Relaxed surfaces of B5Zr2TbMgNa (P-3m1)

Miller indices refer to the conventional cell with roughly a = 3.2 Å, c = 33.1 Å. A slab's termination, or an adsorbate's site, needn't be the most stable one. Unless it was free, the lattice is the bulk crystal's, which may come from another functional.

A (0001) slab (10 B, 2 Mg, 2 Na, 2 Tb and 4 Zr atoms), relaxed in r2SCAN+rVV10:
20
Lattice="3.1994 0 0 -1.5997 2.7707 0 0 0 45.1421" pbc="T T F"
Na 0 1.847 7.682
Mg 1.6 0.924 10.607
Tb 0 0 13.618
B 1.6 0.924 15.525
B 0 1.847 15.529
Zr 0 0 17.285
B 1.6 0.924 19.048
B 0 1.847 19.048
Zr 0 0 20.813
B 1.6 0.924 22.571
B 0 1.847 22.571
Zr 0 0 24.329
B 1.6 0.924 26.094
B 0 1.847 26.094
Zr 0 0 27.857
B 1.6 0.924 29.613
B 0 1.847 29.617
Tb 0 0 31.524
Mg 0 1.847 34.535
Na 1.6 0.924 37.46

A (01-16) slab (50 B, 10 Mg, 10 Na, 10 Tb and 20 Zr atoms), relaxed in r2SCAN+rVV10 with the first 39 atoms held:
100
Lattice="3.1994 0 0 0 36.9273 0 0 0 27.8776" pbc="T T F"
Na 0 19.109 11.711
B 0 31.466 11.687
Zr 1.6 33.45 11.721
B 0 35.444 11.75
B 0 6.473 11.876
Zr 1.6 8.466 11.906
B 0 10.45 11.939
Na 0 22.808 11.915
Mg 1.6 16.089 12.2
Zr 0 0.927 12.604
B 1.6 2.91 12.638
B 1.6 35.86 12.575
Tb 0 12.982 12.732
B 1.6 10.864 12.765
B 0 32.3 13.335
Tb 1.6 30.182 13.369
B 0 3.327 13.462
Zr 1.6 5.31 13.497
B 0 7.305 13.526
Mg 0 27.075 13.901
Na 1.6 20.356 14.186
B 1.6 32.714 14.161
Zr 0 34.698 14.195
B 1.6 36.691 14.224
B 1.6 7.72 14.35
Zr 0 9.714 14.38
B 1.6 11.698 14.414
Na 1.6 24.055 14.389
Mg 0 17.336 14.674
B 0 0.18 15.049
Zr 1.6 2.175 15.078
B 0 4.158 15.112
B 0 12.111 15.239
Tb 1.6 14.229 15.206
Tb 0 31.43 15.843
B 1.6 33.548 15.809
B 1.6 4.574 15.937
Zr 0 6.557 15.971
B 1.6 8.552 16
Tb 1.6 28.664 7.271
B 1.6 0.675 7.985
B 0 0.891 8.424
B 0 29.999 8.483
Zr 1.6 2.983 8.565
Na 1.6 22.933 8.712
B 0 4.791 8.759
Mg 0 26.024 8.752
Na 1.6 17.512 8.881
B 1.6 30.339 9.196
Zr 0 32.316 9.24
B 1.6 5.25 9.408
Zr 0 7.227 9.425
B 1.6 34.147 9.414
B 1.6 9.022 9.609
Mg 0 14.666 9.847
Tb 1.6 11.559 10.099
B 0 34.598 10.096
Zr 1.6 36.581 10.118
B 0 1.694 10.151
B 0 9.519 10.298
Tb 0 28.894 10.716
B 1.6 31.066 10.847
B 1.6 2.102 10.967
Zr 0 4.073 11.074
B 1.6 6.07 11.061
Mg 1.6 25.849 11.456
Mg 1.6 28.297 16.344
B 0 33.976 16.639
Zr 1.6 35.972 16.604
B 0 1.013 16.707
B 0 8.96 16.809
Zr 1.6 10.939 16.797
B 0 12.916 16.918
Mg 1.6 18.505 17.085
Na 0 21.557 17.344
Na 0 25.351 17.309
B 1.6 1.436 17.515
Zr 0 3.437 17.492
B 1.6 5.397 17.591
B 1.6 13.32 17.734
Tb 0 15.49 17.858
B 0 34.928 18.257
B 0 5.805 18.381
Zr 1.6 7.812 18.408
B 0 9.768 18.466
Tb 1.6 32.877 18.463
Mg 0 29.731 18.696
B 1.6 35.43 18.929
Zr 0 0.303 19.125
B 1.6 10.224 19.128
B 1.6 2.303 19.184
Zr 0 12.061 19.327
B 1.6 14.041 19.391
B 0 2.783 19.828
Mg 0 18.499 19.779
Zr 1.6 4.589 19.932
B 0 14.391 20.097
Na 1.6 23.275 20.147
Na 1.6 27.04 20.056
Tb 1.6 15.797 21.245

A (01-15) slab (40 B, 8 Mg, 8 Na, 8 Tb and 16 Zr atoms), relaxed in r2SCAN+rVV10 with the first 33 atoms held:
80
Lattice="3.1994 0 0 -1.5997 35.7656 0 0 0 26.7955" pbc="T T F"
Zr 0 3.765 11.267
B 1.6 29.984 11.271
B 1.6 5.753 11.434
Zr 0 31.961 11.442
B 1.6 33.948 11.609
B 0 6.111 12.285
Zr 1.6 8.097 12.452
B 0 34.305 12.461
Zr 0 0.528 12.627
B 0 10.074 12.623
B 1.6 2.504 12.799
Tb 0 28.587 12.86
Na 0 18.728 12.995
B 1.6 30.702 12.973
Mg 1.6 25.45 13.176
Mg 1.6 15.682 13.273
B 1.6 10.43 13.476
Na 0 22.404 13.454
Tb 0 12.545 13.589
B 0 2.862 13.65
Zr 1.6 4.838 13.822
B 0 31.057 13.825
B 0 6.826 13.988
Zr 1.6 33.034 13.997
B 0 35.021 14.164
B 1.6 7.184 14.84
Zr 0 9.171 15.007
B 1.6 35.379 15.015
Zr 1.6 1.601 15.182
B 1.6 11.148 15.178
B 0 3.577 15.353
Tb 1.6 29.66 15.414
B 0 31.775 15.527
B 1.6 0.572 7.991
B 0 0.773 8.442
Zr 1.6 2.844 8.71
Tb 1.6 30.856 8.744
B 0 4.653 9.019
B 0 32.828 9.211
Mg 0 27.606 9.63
B 1.6 5.059 9.705
Zr 0 7.03 9.895
B 1.6 33.202 9.89
Na 1.6 17.217 10.046
Zr 0 35.173 10.048
B 0 1.456 10.219
B 1.6 8.808 10.211
Na 1.6 24.666 10.16
B 0 29.758 10.535
Tb 1.6 11.305 10.848
B 0 9.256 10.93
Mg 0 14.394 10.85
B 1.6 1.807 11.063
Mg 0 16.693 15.732
Mg 0 26.518 15.674
B 0 11.495 16.043
B 1.6 3.925 16.175
Na 1.6 19.728 16.161
Zr 0 5.933 16.344
Tb 1.6 13.653 16.32
B 1.6 32.147 16.383
Na 1.6 23.485 16.452
Zr 0 34.153 16.479
B 1.6 7.877 16.561
B 0 0.347 16.711
B 0 8.297 17.254
B 1.6 0.712 17.516
Zr 0 2.642 17.647
Zr 1.6 10.123 17.563
B 0 12.1 17.746
Mg 1.6 27.741 18.132
Tb 0 30.937 18.125
B 1.6 32.999 18.067
Mg 1.6 16.599 18.438
B 1.6 12.403 18.477
B 0 33.447 18.767
Zr 1.6 35.211 19.007
Na 0 21.066 19.108
Na 0 24.948 19.294
Tb 0 13.767 19.684

A (10-15) slab (40 B, 8 Mg, 8 Na, 8 Tb and 16 Zr atoms), relaxed in r2SCAN+rVV10 with the first 40 atoms held:
80
Lattice="3.1994 0 0 1.5997 35.7656 0 0 0 27.3979" pbc="T T F"
B 1.6 24.26 11.395
Tb 3.199 22.147 11.509
B 3.199 31.831 11.57
B 3.199 3.633 11.744
Zr 1.6 29.854 11.742
Zr 1.6 1.658 11.917
B 3.199 27.866 11.908
Mg 3.199 18.653 12.045
B 1.6 35.437 12.084
Na 1.6 11.931 12.225
Na 3.199 15.249 12.618
Mg 1.6 8.527 12.799
B 1.6 27.508 12.76
Zr 3.199 25.522 12.927
B 3.199 35.079 12.935
B 1.6 23.547 13.099
Zr 1.6 33.091 13.102
Tb 1.6 5.032 13.334
B 3.199 31.115 13.273
B 3.199 2.919 13.448
B 3.199 23.187 13.949
Tb 1.6 21.074 14.064
B 1.6 30.758 14.125
B 1.6 2.559 14.299
Zr 3.199 28.781 14.296
Zr 3.199 0.585 14.471
B 1.6 26.793 14.463
Mg 1.6 17.58 14.599
B 3.199 34.364 14.638
Na 3.199 10.857 14.78
Na 1.6 14.176 15.172
B 3.199 26.435 15.314
Mg 3.199 7.453 15.353
Zr 1.6 24.449 15.481
B 1.6 34.006 15.49
B 3.199 22.474 15.653
Zr 3.199 32.018 15.656
B 1.6 30.041 15.827
Tb 3.199 3.959 15.889
B 1.6 1.846 16.003
Tb 1.6 5.555 6.836
Mg 1.6 8.558 8.079
B 3.199 4.75 8.396
B 3.199 33.022 8.481
B 1.6 32.837 8.929
Na 3.199 12.77 9.114
B 1.6 4.539 9.169
Zr 3.199 30.747 9.193
Zr 3.199 2.579 9.361
B 1.6 28.94 9.5
B 1.6 0.787 9.671
Na 1.6 16.529 9.652
B 3.199 28.53 10.182
B 3.199 0.382 10.38
Mg 3.199 9.641 10.408
Zr 1.6 26.535 10.385
Tb 3.199 6.153 10.477
Zr 3.199 34.189 10.538
B 3.199 24.711 10.699
B 1.6 32.163 10.708
B 1.6 3.981 10.874
B 1.6 22.133 16.527
B 3.199 1.385 16.702
B 3.199 29.7 16.652
Zr 1.6 27.707 16.813
Tb 3.199 19.964 16.933
Mg 3.199 16.472 16.994
B 3.199 25.768 17.029
Zr 3.199 35.307 17.012
B 1.6 33.294 17.244
Na 1.6 9.582 17.746
B 1.6 25.362 17.726
B 3.199 32.855 17.922
Zr 3.199 23.55 18.041
Zr 1.6 31.043 18.131
B 1.6 21.591 18.233
Na 3.199 13.342 18.287
B 3.199 21.379 19.006
Mg 1.6 17.561 19.318
Tb 1.6 20.568 20.562

A (01-16) slab (50 B, 10 Mg, 10 Na, 10 Tb and 20 Zr atoms), relaxed in r2SCAN+rVV10 with the first 32 atoms held:
100
Lattice="3.1994 0 0 0 36.9273 0 0 0 27.1804" pbc="T T F"
Mg 0 9.852 11.502
B 0 29.623 11.878
Zr 1.6 31.618 11.906
B 0 33.601 11.941
Tb 1.6 6.745 12.035
B 0 4.627 12.068
B 1.6 26.063 12.638
Tb 0 23.945 12.672
B 1.6 1.068 12.828
B 1.6 34.017 12.765
Zr 0 36 12.8
Mg 1.6 20.838 13.204
Na 0 14.119 13.488
B 0 26.477 13.464
Zr 1.6 28.461 13.498
B 0 30.454 13.527
B 0 1.484 13.653
Zr 1.6 3.477 13.682
B 0 5.461 13.716
Na 0 17.819 13.692
Mg 1.6 11.1 13.977
B 1.6 30.87 14.352
Zr 0 32.865 14.38
B 1.6 34.848 14.415
B 1.6 5.875 14.542
Tb 0 7.992 14.509
Tb 1.6 25.193 15.146
B 0 27.311 15.112
B 0 35.265 15.239
Zr 1.6 0.32 15.274
B 0 2.315 15.302
Mg 0 22.086 15.678
Tb 0 22.352 6.64
Na 0 14.879 7.712
Na 0 11.125 7.82
B 1.6 23.763 7.78
Zr 0 33.475 7.86
B 1.6 31.709 7.965
Mg 1.6 19.656 8.102
B 1.6 35.395 8.062
B 0 24.113 8.491
Zr 1.6 26.092 8.555
Zr 1.6 0.946 8.746
B 0 35.868 8.683
B 0 27.882 8.769
B 0 2.742 8.959
Mg 1.6 8.414 9.161
Zr 0 30.398 9.327
Tb 0 5.29 9.404
B 1.6 28.376 9.407
B 1.6 32.395 9.534
B 1.6 3.239 9.631
Tb 1.6 22.669 10.021
B 0 24.834 10.149
B 0 32.793 10.322
Zr 1.6 34.759 10.387
B 0 36.74 10.358
Na 1.6 16.612 10.506
Na 1.6 12.816 10.573
Mg 0 19.659 10.799
B 1.6 25.253 10.959
B 1.6 29.23 11.04
Zr 0 27.23 11.095
B 1.6 0.236 11.167
B 1.6 4.203 11.237
Zr 0 2.206 11.28
B 1.6 27.735 15.944
Zr 0 29.732 15.9
B 1.6 31.702 16.013
B 1.6 2.708 16.14
Zr 0 4.708 16.085
B 1.6 6.685 16.221
Mg 0 12.279 16.381
Na 1.6 19.121 16.608
Na 1.6 15.326 16.674
B 0 32.125 16.822
Zr 1.6 34.106 16.794
B 0 36.072 16.858
B 0 7.104 17.031
Tb 1.6 9.269 17.16
B 1.6 28.699 17.55
B 1.6 36.47 17.646
B 1.6 3.562 17.773
Tb 0 26.648 17.777
Zr 0 1.54 17.853
Mg 1.6 23.524 18.019
B 0 29.196 18.222
B 0 4.056 18.411
Zr 1.6 30.992 18.435
B 0 32.997 18.497
Zr 1.6 5.845 18.625
B 0 7.825 18.689
Mg 1.6 12.282 19.078
B 1.6 33.47 19.118
B 1.6 0.229 19.215
Zr 0 35.39 19.321
B 1.6 8.175 19.4
Na 0 20.813 19.361
Na 0 17.059 19.468
Tb 0 9.586 20.541

A (01-13) slab (40 B, 8 Mg, 8 Na, 8 Tb and 16 Zr atoms), relaxed in r2SCAN+rVV10:
80
Lattice="3.1994 0 0 -1.5997 34.0051 0 0 0 26.0266" pbc="T T F"
Na 0 22.537 6.167
Zr 0 4.904 7.686
Tb 0 25.591 7.947
B 1.6 6.593 8.113
B 0 33.818 8.307
Zr 0 1.537 8.555
B 1.6 30.031 8.613
B 0 6.968 8.858
Tb 1.6 9.028 8.92
B 1.6 3.502 9.041
B 0 30.19 9.038
Na 1.6 15.342 9.109
Mg 1.6 22.749 9.1
Mg 0 12.224 9.218
Zr 1.6 32.33 9.376
B 1.6 26.499 9.479
B 0 3.763 9.879
B 1.6 0.198 9.984
Na 1.6 19.294 9.965
B 0 26.732 10.231
Zr 1.6 5.671 10.33
B 0 7.66 10.567
Zr 1.6 28.646 10.553
B 0 0.436 10.832
B 0 30.721 10.824
Zr 1.6 2.36 11.252
B 1.6 7.965 11.427
Tb 1.6 25.081 11.507
B 0 4.274 11.685
Tb 0 10.063 11.689
Mg 0 21.976 11.652
B 1.6 30.976 11.695
Mg 1.6 13.196 11.828
B 0 27.205 11.971
Zr 0 32.937 12.121
Na 0 16.476 12.167
B 0 0.893 12.581
B 1.6 4.55 12.566
B 1.6 27.495 12.836
Zr 0 6.531 12.903
Zr 0 29.506 13.123
B 1.6 8.541 13.19
B 1.6 1.139 13.446
B 1.6 31.487 13.46
Zr 0 3.1 13.906
Na 0 19.561 13.859
B 0 8.832 14.056
Mg 1.6 22.841 14.198
B 1.6 5.061 14.332
Tb 0 25.974 14.337
B 0 31.763 14.342
Mg 0 14.061 14.374
Tb 1.6 10.956 14.519
B 1.6 28.072 14.599
Zr 1.6 33.677 14.774
B 1.6 1.596 15.194
B 0 5.316 15.203
Zr 1.6 7.391 15.474
B 0 28.377 15.459
Zr 1.6 30.365 15.696
B 0 9.305 15.795
B 0 1.834 16.043
Na 1.6 16.743 16.062
B 0 32.274 16.148
B 1.6 9.538 16.547
Zr 1.6 3.707 16.65
Mg 0 23.813 16.809
Mg 1.6 13.288 16.926
Na 1.6 20.695 16.917
B 0 5.847 16.988
B 1.6 32.535 16.985
Tb 1.6 27.009 17.107
B 0 29.069 17.169
B 1.6 6.006 17.413
Zr 1.6 0.495 17.472
B 0 2.219 17.72
B 1.6 29.444 17.914
Tb 0 10.446 18.079
Zr 0 31.133 18.34
Na 0 13.5 19.86

A (01-14) slab (40 B, 8 Mg, 8 Na, 8 Tb and 16 Zr atoms), relaxed in r2SCAN+rVV10 with the first 34 atoms held:
80
Lattice="3.1994 0 0 0 34.7863 0 0 0 26.6955" pbc="T T F"
B 0 32.623 11.439
Zr 0 3.429 11.508
B 0 9.032 11.574
Na 1.6 17.342 11.703
B 1.6 5.4 11.82
Tb 1.6 11.133 11.842
Mg 0 14.284 11.757
Tb 1.6 27.185 12.292
B 1.6 32.917 12.314
Na 1.6 20.975 12.431
Mg 0 24.033 12.377
Zr 0 0.102 12.626
B 0 29.286 12.561
B 0 5.694 12.695
B 1.6 2.059 12.943
Zr 1.6 7.663 13.008
B 0 9.622 13.324
B 1.6 29.578 13.437
B 0 2.354 13.818
Zr 0 31.537 13.753
Zr 1.6 4.312 14.134
B 1.6 33.506 14.065
B 1.6 9.914 14.2
Na 0 18.225 14.33
B 0 6.283 14.446
Mg 1.6 15.167 14.383
Tb 0 12.015 14.468
Tb 0 28.068 14.919
B 0 33.8 14.941
Mg 1.6 24.916 15.004
Na 0 21.858 15.057
B 1.6 30.169 15.187
Zr 1.6 0.984 15.253
B 1.6 6.577 15.322
Zr 1.6 5.923 7.859
B 1.6 0.465 8.007
B 0 7.635 8.228
Tb 0 29.766 8.371
B 0 0.631 8.487
Na 0 16.056 8.687
Zr 1.6 2.618 8.919
B 1.6 8.026 8.968
Tb 0 10.072 9.046
Mg 1.6 26.495 8.965
B 1.6 31.678 8.992
B 0 4.548 9.245
Mg 1.6 13.185 9.241
Na 0 23.534 9.292
B 0 32.003 9.688
Zr 1.6 33.958 9.976
B 1.6 4.835 10.074
B 1.6 28.548 10.071
B 0 1.185 10.31
Zr 0 6.753 10.46
B 1.6 8.736 10.698
B 0 28.731 10.811
B 1.6 1.48 11.17
Zr 1.6 30.666 11.183
B 0 2.942 15.576
Zr 0 8.517 15.587
B 1.6 10.453 15.954
B 0 30.475 16.068
Zr 1.6 32.472 16.309
B 1.6 3.225 16.423
Zr 0 5.219 16.734
B 0 10.632 16.697
B 0 34.41 16.687
B 1.6 7.139 17.082
Na 1.6 15.635 17.472
Mg 0 26.034 17.524
B 1.6 34.714 17.518
Tb 1.6 29.156 17.725
Zr 0 1.842 17.79
B 0 7.47 17.772
Mg 0 12.676 17.814
B 0 31.208 17.807
Na 1.6 23.162 18.073
Tb 1.6 9.397 18.399
B 1.6 31.605 18.539
Zr 0 33.338 18.908

A (10-14) slab (40 B, 8 Mg, 8 Na, 8 Tb and 16 Zr atoms), relaxed in r2SCAN+rVV10 with the first 35 atoms held:
80
Lattice="3.1994 0 0 0 34.7863 0 0 0 28.2017" pbc="T T F"
Tb 1.6 23.654 11.842
B 1.6 29.386 11.82
B 1.6 1.869 12.315
Tb 1.6 7.602 12.293
B 0 5.503 12.562
Mg 1.6 20.208 12.633
Zr 0 34.685 12.627
B 0 29.092 12.696
B 1.6 32.726 12.943
Zr 1.6 27.123 13.008
Na 0 13.517 13.307
B 0 25.166 13.325
B 1.6 5.206 13.436
Na 1.6 16.855 13.454
Zr 0 3.249 13.753
B 0 32.433 13.818
B 1.6 1.281 14.066
Mg 0 10.164 14.129
Zr 1.6 30.474 14.134
B 1.6 24.87 14.199
B 0 28.503 14.446
Tb 0 22.771 14.468
B 0 0.986 14.941
Tb 0 6.719 14.919
B 1.6 4.62 15.188
Mg 0 19.325 15.259
B 1.6 28.209 15.322
Zr 1.6 33.802 15.253
Zr 0 26.24 15.634
B 0 31.843 15.569
Na 1.6 12.634 15.933
B 1.6 24.284 15.951
B 0 4.323 16.063
Na 0 15.973 16.081
Zr 1.6 2.367 16.379
B 1.6 34.325 8.052
B 0 34.177 8.517
Mg 0 11.162 8.738
Zr 1.6 32.118 8.92
Tb 0 7.793 8.991
B 0 30.316 9.355
Na 1.6 14.116 10.036
B 1.6 29.947 10.049
Zr 1.6 0.766 10.059
B 1.6 6.346 10.121
B 0 33.581 10.315
Na 0 17.917 10.41
Zr 0 27.973 10.394
B 0 6.047 10.848
B 1.6 26.169 10.84
Zr 1.6 4.119 11.175
B 1.6 33.299 11.183
Mg 1.6 10.78 11.376
B 0 2.155 11.479
B 0 25.787 11.569
Zr 0 31.352 11.559
B 1.6 31.541 16.399
B 0 0.396 16.708
Zr 0 29.571 16.713
Mg 1.6 9.2 16.763
B 0 24.007 16.846
B 1.6 27.664 17.083
Tb 1.6 21.868 17.407
B 1.6 0.1 17.572
Tb 1.6 5.717 17.666
Mg 1.6 18.393 17.73
B 0 3.679 17.823
B 0 27.312 17.804
Zr 0 32.92 17.826
Zr 1.6 25.528 18.255
B 1.6 3.311 18.555
B 0 23.587 18.585
Zr 0 1.53 18.994
Na 0 11.552 18.969
Na 1.6 15.365 19.273
B 1.6 23.431 19.369
B 1.6 34.263 19.379
B 0 34.112 19.85
Mg 0 19.646 19.967
Tb 0 22.738 20.982

A (10-10) slab (40 B, 8 Mg, 8 Na, 8 Tb and 16 Zr atoms), relaxed in r2SCAN+rVV10 with the first 34 atoms held:
80
Lattice="3.1994 0 0 0 32.9736 0 0 0 26.463" pbc="T T F"
B 0 0 11.384
B 0 3.524 11.384
B 0 7.047 11.384
Mg 0 11.965 11.384
Na 0 18.093 11.384
B 0 25.929 11.384
B 0 29.45 11.384
B 1.6 0 12.308
B 1.6 3.524 12.308
B 1.6 7.045 12.308
Na 1.6 14.881 12.308
Mg 1.6 21.009 12.308
B 1.6 25.926 12.308
B 1.6 29.45 12.308
Zr 0 1.755 13.231
Zr 0 5.291 13.231
Tb 0 8.951 13.231
Tb 0 24.023 13.231
Zr 0 27.683 13.231
Zr 0 31.218 13.231
B 1.6 0 14.155
B 1.6 3.524 14.155
B 1.6 7.047 14.155
Mg 1.6 11.965 14.155
Na 1.6 18.093 14.155
B 1.6 25.929 14.155
B 1.6 29.45 14.155
B 0 0 15.079
B 0 3.524 15.079
B 0 7.045 15.079
Na 0 14.881 15.079
Mg 0 21.009 15.079
B 0 25.926 15.079
B 0 29.45 15.079
Tb 0 8.194 7.301
Zr 0 1.748 7.808
Zr 0 27.756 7.781
Na 1.6 18.169 8.188
Mg 1.6 11.381 8.285
B 1.6 0.178 8.722
B 1.6 3.328 8.71
B 1.6 26.223 8.698
B 1.6 29.313 8.719
B 1.6 7.112 8.789
Na 0 14.534 8.933
B 0 0.04 9.523
B 0 3.469 9.516
B 0 26.067 9.518
B 0 29.444 9.514
B 0 7.037 9.565
Mg 0 20.977 9.616
Tb 1.6 24.116 10.22
Zr 1.6 5.255 10.428
Tb 1.6 8.99 10.434
Zr 1.6 31.224 10.411
Zr 1.6 1.758 10.559
Zr 1.6 27.713 10.558
Zr 1.6 5.26 15.905
Zr 1.6 31.215 15.904
Tb 1.6 23.984 16.029
Zr 1.6 27.719 16.035
Zr 1.6 1.75 16.052
Tb 1.6 8.858 16.243
Mg 0 11.997 16.847
B 0 3.53 16.949
B 0 6.907 16.945
B 0 25.936 16.898
B 0 29.504 16.947
B 0 32.933 16.94
Na 0 18.44 17.53
B 1.6 3.66 17.744
B 1.6 25.862 17.674
B 1.6 32.796 17.741
B 1.6 6.75 17.765
B 1.6 29.646 17.753
Mg 1.6 21.593 18.177
Na 1.6 14.805 18.275
Zr 0 5.218 18.682
Zr 0 31.226 18.655
Tb 0 24.779 19.162

A (10-12) slab (40 B, 8 Mg, 8 Na, 8 Tb and 16 Zr atoms), relaxed in r2SCAN+rVV10 with the first 34 atoms held:
80
Lattice="3.1994 0 0 0 33.436 0 0 0 28.554" pbc="T T F"
B 1.6 31.753 11.917
Zr 0 26.382 11.951
B 0 5.419 12.174
B 1.6 1.792 12.501
Zr 0 29.868 12.537
B 1.6 24.499 12.571
Mg 0 19.494 12.667
Mg 0 10.269 12.989
B 1.6 5.263 13.085
Zr 0 33.33 13.119
B 1.6 27.971 13.155
B 0 24.343 13.482
Zr 0 3.381 13.705
B 1.6 31.446 13.739
Na 0 16.312 14.005
Tb 1.6 22.313 14.077
B 0 27.818 14.066
B 1.6 1.485 14.323
Tb 0 6.99 14.312
Na 1.6 12.991 14.384
B 0 31.293 14.65
Zr 1.6 25.922 14.684
B 1.6 4.96 14.907
B 0 1.332 15.234
B 0 24.04 15.304
Zr 1.6 29.409 15.27
Mg 1.6 19.034 15.399
Mg 1.6 9.81 15.722
B 0 4.804 15.817
B 0 27.512 15.887
Zr 1.6 32.871 15.851
B 1.6 23.884 16.214
Zr 1.6 2.921 16.437
B 0 30.986 16.471
B 1.6 28.779 8.024
Tb 0 7.178 8.335
B 0 28.667 8.519
B 1.6 32.349 8.645
Zr 1.6 26.72 9.242
B 0 32.287 9.153
B 1.6 5.836 9.611
Zr 1.6 30.318 9.806
Mg 1.6 10.211 9.859
B 0 25.074 9.971
B 0 5.663 10.379
B 0 28.39 10.404
Zr 1.6 0.397 10.457
Na 1.6 16.944 10.819
B 1.6 24.841 10.758
Zr 1.6 3.829 11.025
Na 0 13.198 11.018
B 0 31.929 11.016
Tb 0 22.847 11.227
B 1.6 28.242 11.305
Tb 1.6 7.457 11.514
B 0 1.949 11.642
B 1.6 27.386 16.763
Tb 0 21.858 16.955
B 0 1.026 17.074
Na 1.6 15.972 17.103
Tb 1.6 6.448 17.242
B 1.6 30.803 17.346
Zr 0 25.498 17.378
Na 0 12.64 17.54
B 0 4.433 17.657
Zr 0 28.946 17.892
B 1.6 0.864 17.972
B 1.6 23.663 18.008
Mg 0 18.85 18.251
B 1.6 4.175 18.441
Mg 0 9.437 18.432
Zr 0 32.396 18.535
B 0 23.532 18.799
Zr 0 2.506 19.153
B 1.6 0.532 19.847
Tb 1.6 22.391 20.215
B 0 0.453 20.345
Na 0 15.85 20.343
Na 1.6 11.879 20.578
Mg 1.6 19.094 20.876

A (10-16) slab (50 B, 10 Mg, 10 Na, 10 Tb and 20 Zr atoms), relaxed in r2SCAN+rVV10 with the first 36 atoms held:
100
Lattice="3.1994 0 0 0 36.9273 0 0 0 27.4903" pbc="T T F"
Zr 1.6 23.472 11.519
B 0 21.49 11.554
Zr 0 31.011 12.217
B 1.6 33.006 12.189
Tb 0 18.956 12.346
B 1.6 29.027 12.252
Na 1.6 8.714 12.354
B 1.6 21.072 12.378
Mg 0 15.433 12.638
Mg 1.6 5.279 12.69
Tb 1.6 1.756 12.983
Na 0 11.997 12.975
B 0 36.567 12.95
B 0 24.633 13.139
Zr 1.6 26.628 13.111
B 0 28.612 13.077
B 1.6 32.174 13.838
Zr 0 34.167 13.809
B 1.6 36.149 13.774
B 1.6 20.242 14.029
Zr 0 22.224 13.993
B 1.6 24.217 13.964
B 0 27.78 14.726
Zr 1.6 29.763 14.692
B 0 31.758 14.663
Na 0 7.467 14.828
Tb 1.6 17.709 14.82
B 0 19.824 14.852
Mg 1.6 14.186 15.112
Mg 0 4.031 15.164
Na 1.6 10.75 15.449
B 1.6 35.32 15.424
Tb 0 0.508 15.457
B 1.6 23.386 15.614
Zr 0 25.381 15.585
B 1.6 27.365 15.551
Tb 1.6 2.851 6.609
Na 0 14.802 7.447
Mg 0 17.997 7.811
Mg 1.6 5.836 7.945
B 0 1.804 8.023
Zr 1.6 29.149 8.168
B 0 30.915 8.277
B 0 27.237 8.368
B 1.6 1.531 8.775
Zr 0 36.489 8.857
Na 0 9.605 9.03
Zr 0 24.751 9.029
B 1.6 26.759 8.989
B 1.6 34.717 9.09
B 1.6 22.951 9.224
Zr 1.6 32.217 9.642
Tb 1.6 20.402 9.686
B 0 34.231 9.728
B 0 30.226 9.845
B 0 22.446 9.905
Tb 0 3.068 10.189
Na 1.6 13.228 10.172
Mg 1.6 16.705 10.183
B 1.6 0.873 10.445
Mg 0 6.541 10.393
B 1.6 29.83 10.634
B 1.6 25.882 10.658
Zr 0 27.865 10.695
B 0 0.456 11.254
B 0 33.392 11.353
Zr 1.6 35.399 11.408
B 0 25.456 11.467
Zr 1.6 32.901 16.211
B 0 30.929 16.325
B 0 34.9 16.257
Zr 1.6 20.989 16.4
B 0 19.021 16.522
B 0 22.987 16.452
Zr 0 28.522 17.106
B 1.6 30.506 17.134
B 1.6 26.554 17.17
Tb 0 16.425 17.349
B 1.6 18.595 17.327
Mg 1.6 2.603 17.553
Na 1.6 5.929 17.825
B 0 33.944 17.865
Mg 0 13.165 17.975
B 0 26.154 17.957
B 0 22.121 18.096
Tb 1.6 36 18.086
Zr 1.6 24.151 18.164
Na 0 9.607 18.416
B 1.6 33.444 18.53
B 1.6 21.617 18.734
Zr 0 31.646 18.744
B 1.6 29.635 18.811
Zr 0 19.814 18.927
B 1.6 17.818 18.97
B 0 29.158 19.43
B 0 25.468 19.526
B 0 17.41 19.643
Zr 1.6 27.238 19.63
Na 0 1.895 20.433
Tb 1.6 15.747 20.443
